Relaxed structures: Fm-3m MgSe(100) on R-3m La2GeI2(0001)

6 cells of MgSe(100) on 5 of La2GeI2(0001), with [01-1] along [10-10]; the film is strained by +0.6% and −3.2% in the plane and +0.9% along its normal. The learned potential PET-MAD placed the film on the substrate, for up to three pairs of terminations. DFT then relaxed up to 6 Å on each side of the interface, with the rest of the substrate held and the rest of the film rigid, and the same atoms of each slab alone.

The interface (15 Ge, 30 I, 30 La, 42 Mg and 42 Se atoms), relaxed in r2SCAN+rVV10:
159
Lattice="0 7.7546 0 -11.1928 -3.8773 0 0 0 64" pbc="T T F"
I -8.955 0.007 7.46
I -4.478 0.007 7.46
I -0.001 0.007 7.46
I -6.717 3.884 7.46
I -2.24 3.884 7.46
La -8.956 -2.583 9.535
La -6.717 1.294 9.535
La -2.24 1.294 9.535
La -4.479 5.171 9.535
La -0.002 5.171 9.535
Ge -6.717 -1.289 11.205
Ge -8.956 2.588 11.205
Ge -4.479 2.588 11.205
Ge -0.002 2.588 11.205
Ge -2.24 6.465 11.205
La -8.954 0 12.894
La -4.477 0 12.894
La 0 0 12.894
La -6.716 3.877 12.894
La -2.239 3.877 12.894
I -8.954 -2.585 14.956
I -6.716 1.292 14.956
I -2.239 1.292 14.956
I -4.477 5.17 14.956
I 0 5.17 14.956
I -6.716 -1.292 18.296
I -8.954 2.585 18.296
I -4.477 2.585 18.296
I 0 2.585 18.296
I -2.239 6.462 18.296
La -8.954 0 20.358
La -4.477 0 20.358
La 0 0 20.358
La -6.716 3.877 20.358
La -2.239 3.877 20.358
Ge -8.954 -2.585 22.033
Ge -6.716 1.292 22.033
Ge -2.239 1.292 22.033
Ge -4.477 5.17 22.033
Ge 0 5.17 22.033
La -6.716 -1.292 23.709
La -8.954 2.585 23.709
La -4.477 2.585 23.709
La 0 2.585 23.709
La -2.239 6.462 23.709
I -8.954 0 25.771
I -4.477 0 25.771
I 0 0 25.771
I -6.716 3.877 25.771
I -2.239 3.877 25.771
I -8.954 -2.585 29.111
I -6.716 1.292 29.111
I -2.239 1.292 29.111
I -4.477 5.17 29.111
I 0 5.17 29.111
La -6.716 -1.292 31.173
La -8.954 2.585 31.173
La -4.477 2.585 31.173
La 0 2.585 31.173
La -2.239 6.462 31.173
Ge -8.955 -0.001 32.843
Ge -4.477 -0.002 32.844
Ge -6.715 3.875 32.846
Ge -2.239 3.876 32.845
Ge -0.001 7.753 32.846
La -8.953 -2.585 34.524
La -6.71 1.288 34.526
La -2.23 1.29 34.526
La -4.484 5.168 34.525
La -0.006 5.166 34.526
I -8.957 2.581 36.528
I -4.448 2.583 36.55
I -11.171 -1.291 36.587
I -6.734 -1.29 36.589
I -2.27 6.461 36.556
Se -8.901 0.641 39.913
Se -5.167 0.642 39.915
Se -1.438 0.644 39.916
Se -8.9 4.521 39.915
Se -5.168 4.521 39.916
Se -1.437 4.519 39.916
Mg -10.765 -1.297 40.133
Mg -7.034 -1.296 40.133
Mg -3.303 2.582 40.148
Mg -3.303 6.458 40.148
Mg -10.766 2.582 40.16
Mg -7.034 2.581 40.16
Mg -8.9 0.638 42.691
Mg -5.168 0.641 42.692
Mg -1.438 0.645 42.692
Mg -8.899 4.527 42.691
Mg -5.169 4.524 42.693
Mg -1.437 4.52 42.693
Se -10.767 -1.295 42.771
Se -7.033 -1.294 42.772
Se -10.763 2.583 42.776
Se -7.035 2.582 42.776
Se -3.304 2.583 42.775
Se -3.302 6.459 42.775
Mg -10.77 -1.294 45.504
Mg -7.039 -1.294 45.504
Se -8.904 0.644 45.504
Se -5.174 0.644 45.504
Se -1.443 0.644 45.504
Mg -10.77 2.583 45.504
Mg -7.039 2.583 45.504
Mg -3.308 2.583 45.504
Se -8.904 4.522 45.504
Se -5.174 4.522 45.504
Se -1.443 4.522 45.504
Mg -3.308 6.46 45.504
Se -10.77 -1.294 48.255
Se -7.039 -1.294 48.255
Mg -8.904 0.644 48.255
Mg -5.174 0.644 48.255
Mg -1.443 0.644 48.255
Se -10.77 2.583 48.255
Se -7.039 2.583 48.255
Se -3.308 2.583 48.255
Mg -8.904 4.522 48.255
Mg -5.174 4.522 48.255
Mg -1.443 4.522 48.255
Se -3.308 6.46 48.255
Mg -10.77 -1.294 51.006
Mg -7.039 -1.294 51.006
Se -8.904 0.644 51.006
Se -5.174 0.644 51.006
Se -1.443 0.644 51.006
Mg -10.77 2.583 51.006
Mg -7.039 2.583 51.006
Mg -3.308 2.583 51.006
Se -8.904 4.522 51.006
Se -5.174 4.522 51.006
Se -1.443 4.522 51.006
Mg -3.308 6.46 51.006
Se -10.77 -1.297 53.715
Se -7.039 -1.297 53.715
Se -10.77 2.58 53.715
Se -7.039 2.58 53.715
Se -3.308 2.58 53.715
Se -3.308 6.457 53.715
Mg -8.904 0.644 53.827
Mg -5.173 0.644 53.827
Mg -1.442 0.644 53.827
Mg -8.904 4.522 53.827
Mg -5.173 4.522 53.827
Mg -1.442 4.522 53.827
Mg -10.774 -1.296 56.358
Mg -7.043 -1.296 56.358
Mg -10.774 2.581 56.358
Mg -7.043 2.581 56.358
Mg -3.312 2.581 56.358
Mg -3.312 6.458 56.358
Se -8.907 0.64 56.581
Se -5.176 0.64 56.581
Se -1.445 0.64 56.581
Se -8.907 4.517 56.581
Se -5.176 4.517 56.581
Se -1.445 4.517 56.581

The strained slab of Fm-3m MgSe(100) alone (42 Mg and 42 Se atoms), relaxed in r2SCAN+rVV10:
84
Lattice="0 7.7546 0 -11.1928 -3.8773 0 0 0 30.24" pbc="T T F"
Se -8.904 0.646 6.771
Se -5.174 0.646 6.772
Se -1.442 0.646 6.772
Se -8.905 4.523 6.772
Se -5.173 4.523 6.771
Se -1.443 4.524 6.772
Mg -10.77 -1.292 7.017
Mg -7.039 -1.293 7.017
Mg -10.77 2.585 7.017
Mg -7.04 2.585 7.017
Mg -3.308 2.584 7.017
Mg -3.309 6.462 7.017
Mg -8.904 0.646 9.548
Mg -5.173 0.646 9.548
Mg -1.442 0.647 9.548
Mg -8.904 4.524 9.548
Mg -5.173 4.524 9.548
Mg -1.442 4.524 9.548
Se -10.77 -1.292 9.647
Se -7.039 -1.292 9.647
Se -10.77 2.585 9.647
Se -7.039 2.585 9.647
Se -3.308 2.585 9.647
Se -3.308 6.462 9.647
Mg -10.769 -1.291 12.369
Mg -7.038 -1.291 12.369
Se -8.903 0.648 12.369
Se -5.173 0.648 12.369
Se -1.442 0.648 12.369
Mg -10.769 2.586 12.369
Mg -7.038 2.586 12.369
Mg -3.307 2.586 12.369
Se -8.903 4.525 12.369
Se -5.173 4.525 12.369
Se -1.442 4.525 12.369
Mg -3.307 6.464 12.369
Se -10.769 -1.291 15.12
Se -7.038 -1.291 15.12
Mg -8.903 0.648 15.12
Mg -5.173 0.648 15.12
Mg -1.442 0.648 15.12
Se -10.769 2.586 15.12
Se -7.038 2.586 15.12
Se -3.307 2.586 15.12
Mg -8.903 4.525 15.12
Mg -5.173 4.525 15.12
Mg -1.442 4.525 15.12
Se -3.307 6.464 15.12
Mg -10.769 -1.291 17.871
Mg -7.038 -1.291 17.871
Se -8.903 0.648 17.871
Se -5.173 0.648 17.871
Se -1.442 0.648 17.871
Mg -10.769 2.586 17.871
Mg -7.038 2.586 17.871
Mg -3.307 2.586 17.871
Se -8.903 4.525 17.871
Se -5.173 4.525 17.871
Se -1.442 4.525 17.871
Mg -3.307 6.464 17.871
Se -10.769 -1.294 20.58
Se -7.038 -1.294 20.58
Se -10.769 2.583 20.58
Se -7.038 2.583 20.58
Se -3.307 2.583 20.58
Se -3.307 6.46 20.58
Mg -8.903 0.647 20.692
Mg -5.172 0.647 20.692
Mg -1.441 0.647 20.692
Mg -8.903 4.525 20.692
Mg -5.172 4.525 20.692
Mg -1.441 4.525 20.692
Mg -10.773 -1.293 23.223
Mg -7.042 -1.293 23.223
Mg -10.773 2.584 23.223
Mg -7.042 2.584 23.223
Mg -3.311 2.584 23.223
Mg -3.311 6.462 23.223
Se -8.906 0.643 23.446
Se -5.175 0.643 23.446
Se -1.444 0.643 23.446
Se -8.906 4.52 23.446
Se -5.175 4.52 23.446
Se -1.444 4.52 23.446
